Relaxed surfaces of Sc4SiS2 (Cmcm)

Miller indices refer to the conventional cell with roughly a = 3.7 Å, b = 11.9 Å, c = 12.2 Å. A slab's termination, or an adsorbate's site, needn't be the most stable one. Unless it was free, the lattice is the bulk crystal's, which may come from another functional.

A (130) slab (16 S, 32 Sc and 8 Si atoms), relaxed in RPBE with the first 28 atoms held:
56
Lattice="8.2584 0 0 0 12.2724 0 0 0 25.0238" pbc="T T F"
Si 2.106 9.204 6.188
Sc 4.748 9.204 6.513
S 5.579 6.836 6.695
S 5.579 11.572 6.695
Sc 8.119 7.682 6.843
Sc 8.119 10.726 6.843
S 0.63 0.826 7.226
S 0.63 5.31 7.226
Sc 3.107 6.149 7.261
Sc 3.107 12.259 7.261
Sc 6.395 1.459 7.749
Sc 6.395 4.677 7.749
Si 4.116 3.068 7.822
Sc 1.395 3.068 8.128
Sc 2.348 9.204 8.932
Si 7.884 9.204 9.054
Sc 5.56 7.651 9.397
Sc 5.56 10.758 9.397
S 3.062 6.89 9.635
S 3.062 11.519 9.635
Sc 0.582 0 9.889
Sc 0.582 6.136 9.889
S 6.36 0.753 10.143
S 6.36 5.383 10.143
Sc 3.862 1.514 10.38
Sc 3.862 4.622 10.38
Si 1.539 3.068 10.781
Sc 7.099 3.068 10.832
Si 5.287 9.204 11.721
Sc 7.995 9.204 11.76
Sc 2.98 7.655 12.167
Sc 2.98 10.754 12.167
S 0.498 6.86 12.341
S 0.498 11.548 12.341
Sc 6.281 6.14 12.66
Sc 6.281 12.268 12.66
S 3.82 0.745 12.849
S 3.82 5.391 12.849
Sc 1.349 1.515 13.156
Sc 1.349 4.621 13.156
Si 7.259 3.068 13.473
Sc 4.532 3.068 13.586
Sc 5.479 9.204 14.376
Sc 0.477 7.587 14.744
Si 2.75 9.204 14.695
Sc 0.477 10.822 14.744
Sc 3.766 0.007 15.233
Sc 3.766 6.129 15.233
S 6.242 6.967 15.3
S 6.242 11.441 15.3
Sc 7.014 1.54 15.679
Sc 7.014 4.596 15.679
S 1.301 0.698 15.832
S 1.301 5.438 15.832
Sc 2.14 3.068 16.013
Si 4.779 3.068 16.335

A (130) slab with O added as an adsorbate (1 O, 16 S, 32 Sc and 8 Si atoms), relaxed in RPBE with the first 28 atoms held:
57
Lattice="8.2584 0 0 0 12.2724 0 0 0 25.0238" pbc="T T F"
Si 2.106 9.204 6.188
Sc 4.748 9.204 6.513
S 5.579 6.836 6.695
S 5.579 11.572 6.695
Sc 8.119 7.682 6.843
Sc 8.119 10.726 6.843
S 0.63 0.826 7.226
S 0.63 5.31 7.226
Sc 3.107 6.149 7.261
Sc 3.107 12.259 7.261
Sc 6.395 1.459 7.749
Sc 6.395 4.677 7.749
Si 4.116 3.068 7.822
Sc 1.395 3.068 8.128
Sc 2.348 9.204 8.932
Si 7.884 9.204 9.054
Sc 5.56 7.651 9.397
Sc 5.56 10.758 9.397
S 3.062 6.89 9.635
S 3.062 11.519 9.635
Sc 0.582 0 9.889
Sc 0.582 6.136 9.889
S 6.36 0.753 10.143
S 6.36 5.383 10.143
Sc 3.862 1.514 10.38
Sc 3.862 4.622 10.38
Si 1.539 3.068 10.781
Sc 7.099 3.068 10.832
Si 5.292 9.131 11.725
Sc 7.996 9.216 11.753
Sc 2.961 7.645 12.123
Sc 3.024 10.752 12.157
S 0.476 6.85 12.323
S 0.539 11.547 12.346
Sc 6.21 6.337 12.604
Sc 6.374 0.135 12.695
S 3.864 0.747 12.878
S 3.82 5.393 12.861
Sc 1.343 4.621 13.123
Sc 1.387 1.507 13.154
Si 7.305 2.963 13.512
Sc 4.585 3.09 13.575
Sc 5.498 9.23 14.382
Si 2.758 9.06 14.649
Sc 0.432 7.613 14.688
Sc 0.52 10.769 14.717
Sc 3.724 6.37 15.163
S 6.234 6.956 15.324
S 6.291 11.467 15.316
Sc 3.946 0.348 15.366
S 1.366 5.534 15.713
S 1.43 0.585 15.767
Sc 7.077 4.504 15.823
Sc 7.152 1.579 15.862
Sc 1.841 3.082 16.138
Si 4.639 2.882 16.268
O 8.13 3.093 16.794

A (130) slab with O added as an adsorbate (1 O, 16 S, 32 Sc and 8 Si atoms), relaxed in RPBE with the first 28 atoms held:
57
Lattice="8.2584 0 0 0 12.2724 0 0 0 25.0238" pbc="T T F"
Si 2.106 9.204 6.188
Sc 4.748 9.204 6.513
S 5.579 6.836 6.695
S 5.579 11.572 6.695
Sc 8.119 7.682 6.843
Sc 8.119 10.726 6.843
S 0.63 0.826 7.226
S 0.63 5.31 7.226
Sc 3.107 6.149 7.261
Sc 3.107 12.259 7.261
Sc 6.395 1.459 7.749
Sc 6.395 4.677 7.749
Si 4.116 3.068 7.822
Sc 1.395 3.068 8.128
Sc 2.348 9.204 8.932
Si 7.884 9.204 9.054
Sc 5.56 7.651 9.397
Sc 5.56 10.758 9.397
S 3.062 6.89 9.635
S 3.062 11.519 9.635
Sc 0.582 0 9.889
Sc 0.582 6.136 9.889
S 6.36 0.753 10.143
S 6.36 5.383 10.143
Sc 3.862 1.514 10.38
Sc 3.862 4.622 10.38
Si 1.539 3.068 10.781
Sc 7.099 3.068 10.832
Si 5.234 9.211 11.691
Sc 7.933 9.198 11.88
Sc 2.947 10.771 12.14
Sc 2.985 7.643 12.179
S 0.512 6.823 12.333
S 0.469 11.582 12.313
Sc 6.309 0.233 12.703
Sc 6.347 5.889 12.705
S 3.796 0.742 12.873
S 3.833 5.384 12.863
Sc 1.335 1.529 13.186
Sc 1.366 4.588 13.192
Si 7.235 3.051 13.477
Sc 4.514 3.055 13.623
O 7.69 9.2 14.093
Sc 5.597 9.199 14.315
Sc 0.547 7.606 14.695
Si 2.795 9.317 14.676
Sc 0.461 10.848 14.682
Sc 3.654 12.048 15.193
Sc 3.864 5.884 15.323
S 6.22 6.912 15.336
S 6.162 11.522 15.355
Sc 7 1.584 15.734
Sc 7.118 4.607 15.687
S 1.295 0.706 15.882
S 1.363 5.438 15.884
Sc 2.186 3.051 16.062
Si 4.821 3.294 16.364

A (130) slab (16 S, 32 Sc and 8 Si atoms), relaxed in RPBE with the first 28 atoms held:
56
Lattice="8.2584 0 0 0 12.2724 0 0 0 25.0238" pbc="T T F"
Si 2.106 9.204 6.188
Sc 4.748 9.204 6.513
S 5.579 6.836 6.695
S 5.579 11.572 6.695
Sc 8.119 7.682 6.843
Sc 8.119 10.726 6.843
S 0.63 0.826 7.226
S 0.63 5.31 7.226
Sc 3.107 6.149 7.261
Sc 3.107 12.259 7.261
Sc 6.395 1.459 7.749
Sc 6.395 4.677 7.749
Si 4.116 3.068 7.822
Sc 1.395 3.068 8.128
Sc 2.348 9.204 8.932
Si 7.884 9.204 9.054
Sc 5.56 7.651 9.397
Sc 5.56 10.758 9.397
S 3.062 6.89 9.635
S 3.062 11.519 9.635
Sc 0.582 0 9.889
Sc 0.582 6.136 9.889
S 6.36 0.753 10.143
S 6.36 5.383 10.143
Sc 3.862 1.514 10.38
Sc 3.862 4.622 10.38
Si 1.539 3.068 10.781
Sc 7.099 3.068 10.832
Si 5.28 9.12 11.716
Sc 7.99 9.215 11.761
Sc 2.944 7.643 12.14
Sc 3.014 10.749 12.176
S 0.463 6.853 12.33
S 0.534 11.546 12.348
Sc 6.193 6.329 12.6
Sc 6.376 0.153 12.702
S 3.866 0.737 12.86
S 3.798 5.394 12.859
Sc 1.323 4.615 13.141
Sc 1.396 1.511 13.172
Si 7.278 2.935 13.477
Sc 4.549 3.082 13.584
Sc 5.475 9.228 14.368
Sc 0.419 7.584 14.724
Si 2.736 9.086 14.672
Sc 0.529 10.821 14.753
Sc 3.66 6.359 15.176
Sc 3.899 0.242 15.323
S 6.192 6.966 15.298
S 6.291 11.444 15.296
Sc 6.959 4.563 15.636
Sc 7.123 1.507 15.722
S 1.257 5.433 15.799
S 1.384 0.69 15.855
Sc 2.169 3.092 16.013
Si 4.812 2.862 16.331

A (130) slab with H added as an adsorbate (1 H, 12 S, 24 Sc and 6 Si atoms), relaxed in RPBE with the first 24 atoms held:
43
Lattice="8.2584 0 0 0 12.2724 0 0 0 22.2779" pbc="T T F"
Si 2.096 9.204 6.179
Sc 4.734 9.204 6.533
S 5.587 6.842 6.682
S 5.587 11.566 6.682
Sc 8.137 7.658 6.806
Sc 8.137 10.75 6.806
S 0.642 0.83 7.228
S 0.642 5.306 7.228
Sc 3.126 0.027 7.28
Sc 3.126 6.109 7.28
Sc 6.404 1.444 7.749
Sc 6.404 4.693 7.749
Si 4.133 3.068 7.828
Sc 1.409 3.068 8.113
Sc 2.323 9.204 8.946
Si 7.883 9.204 8.997
Sc 5.56 7.651 9.397
Sc 5.56 10.758 9.397
S 3.062 6.89 9.635
S 3.062 11.519 9.635
Sc 0.582 0 9.889
Sc 0.582 6.136 9.889
S 6.36 0.753 10.143
S 6.36 5.383 10.143
Sc 3.896 1.514 10.35
Sc 3.896 4.623 10.35
Si 1.586 3.068 10.747
Sc 7.105 3.068 10.828
Sc 8.01 9.204 11.683
Si 5.28 9.204 11.918
Sc 3.008 7.6 12.014
Sc 3.008 10.808 12.014
Sc 6.358 0.121 12.533
Sc 6.358 6.015 12.533
S 0.519 6.943 12.559
S 0.519 11.465 12.559
Sc 1.334 1.565 12.995
Sc 1.334 4.572 12.995
S 3.868 0.656 13.053
S 3.868 5.48 13.053
Sc 4.53 3.068 13.249
Si 7.235 3.068 13.538
H 2.395 3.068 13.931

A (130) slab with H added as an adsorbate (1 H, 12 S, 24 Sc and 6 Si atoms), relaxed in RPBE with the first 24 atoms held:
43
Lattice="8.2584 0 0 0 12.2724 0 0 0 22.2779" pbc="T T F"
Si 2.096 9.204 6.179
Sc 4.734 9.204 6.533
S 5.587 6.842 6.682
S 5.587 11.566 6.682
Sc 8.137 7.658 6.806
Sc 8.137 10.75 6.806
S 0.642 0.83 7.228
S 0.642 5.306 7.228
Sc 3.126 0.027 7.28
Sc 3.126 6.109 7.28
Sc 6.404 1.444 7.749
Sc 6.404 4.693 7.749
Si 4.133 3.068 7.828
Sc 1.409 3.068 8.113
Sc 2.323 9.204 8.946
Si 7.883 9.204 8.997
Sc 5.56 7.651 9.397
Sc 5.56 10.758 9.397
S 3.062 6.89 9.635
S 3.062 11.519 9.635
Sc 0.582 0 9.889
Sc 0.582 6.136 9.889
S 6.36 0.753 10.143
S 6.36 5.383 10.143
Sc 3.9 1.513 10.372
Sc 3.9 4.623 10.372
Si 1.576 3.068 10.737
Sc 7.11 3.068 10.853
H 2.016 9.203 11.317
Sc 8.091 9.204 11.637
Sc 3.036 7.58 12.013
Si 5.341 9.204 11.978
Sc 3.036 10.828 12.013
Sc 6.289 6.257 12.477
Sc 6.289 12.151 12.477
S 0.54 6.951 12.553
S 0.54 11.457 12.553
Sc 1.332 1.535 12.952
Sc 1.332 4.601 12.952
S 3.88 0.709 13.099
S 3.88 5.427 13.099
Sc 4.738 3.068 13.256
Si 7.38 3.068 13.609

A (130) slab with OH added as an adsorbate (1 H, 1 O, 12 S, 24 Sc and 6 Si atoms), relaxed in RPBE with the first 24 atoms held:
44
Lattice="8.2584 0 0 0 12.2724 0 0 0 22.2779" pbc="T T F"
Si 2.096 9.204 6.179
Sc 4.734 9.204 6.533
S 5.587 6.842 6.682
S 5.587 11.566 6.682
Sc 8.137 7.658 6.806
Sc 8.137 10.75 6.806
S 0.642 0.83 7.228
S 0.642 5.306 7.228
Sc 3.126 0.027 7.28
Sc 3.126 6.109 7.28
Sc 6.404 1.444 7.749
Sc 6.404 4.693 7.749
Si 4.133 3.068 7.828
Sc 1.409 3.068 8.113
Sc 2.323 9.204 8.946
Si 7.883 9.204 8.997
Sc 5.56 7.651 9.397
Sc 5.56 10.758 9.397
S 3.062 6.89 9.635
S 3.062 11.519 9.635
Sc 0.582 0 9.889
Sc 0.582 6.136 9.889
S 6.36 0.753 10.143
S 6.36 5.383 10.143
Sc 3.893 1.514 10.36
Sc 3.894 4.618 10.362
Si 1.572 3.049 10.763
Sc 7.089 3.064 10.856
Sc 8.039 9.203 11.674
Si 5.304 9.31 11.927
Sc 3.053 7.633 12.001
Sc 2.987 10.815 12.004
Sc 6.26 12.07 12.439
S 0.566 6.957 12.546
Sc 6.446 5.922 12.576
S 0.511 11.475 12.579
S 3.898 0.643 13.021
Sc 1.29 1.591 13.031
Sc 1.375 4.595 12.997
S 3.928 5.515 13.016
Sc 4.547 3.078 13.288
Si 7.234 3.309 13.563
O 2.421 3.058 14.251
H 2.201 3.126 15.193

A (130) slab (12 S, 24 Sc and 6 Si atoms), relaxed in RPBE with the first 24 atoms held:
42
Lattice="8.2584 0 0 0 12.2724 0 0 0 22.2779" pbc="T T F"
Si 2.096 9.204 6.179
Sc 4.734 9.204 6.533
S 5.587 6.842 6.682
S 5.587 11.566 6.682
Sc 8.137 7.658 6.806
Sc 8.137 10.75 6.806
S 0.642 0.83 7.228
S 0.642 5.306 7.228
Sc 3.126 0.027 7.28
Sc 3.126 6.109 7.28
Sc 6.404 1.444 7.749
Sc 6.404 4.693 7.749
Si 4.133 3.068 7.828
Sc 1.409 3.068 8.113
Sc 2.323 9.204 8.946
Si 7.883 9.204 8.997
Sc 5.56 7.651 9.397
Sc 5.56 10.758 9.397
S 3.062 6.89 9.635
S 3.062 11.519 9.635
Sc 0.582 0 9.889
Sc 0.582 6.136 9.889
S 6.36 0.753 10.143
S 6.36 5.383 10.143
Sc 3.893 1.513 10.361
Sc 3.9 4.615 10.358
Si 1.571 3.045 10.736
Sc 7.106 3.068 10.842
Sc 8.02 9.207 11.663
Si 5.29 9.297 11.94
Sc 3.066 7.595 12.026
Sc 2.987 10.845 12.028
S 0.567 6.982 12.534
Sc 6.223 12.081 12.45
Sc 6.412 5.984 12.559
S 0.497 11.464 12.56
Sc 1.376 4.643 12.919
Sc 1.251 1.561 12.97
S 3.82 0.716 13.092
S 3.892 5.436 13.08
Sc 4.72 3.062 13.228
Si 7.36 3.298 13.592
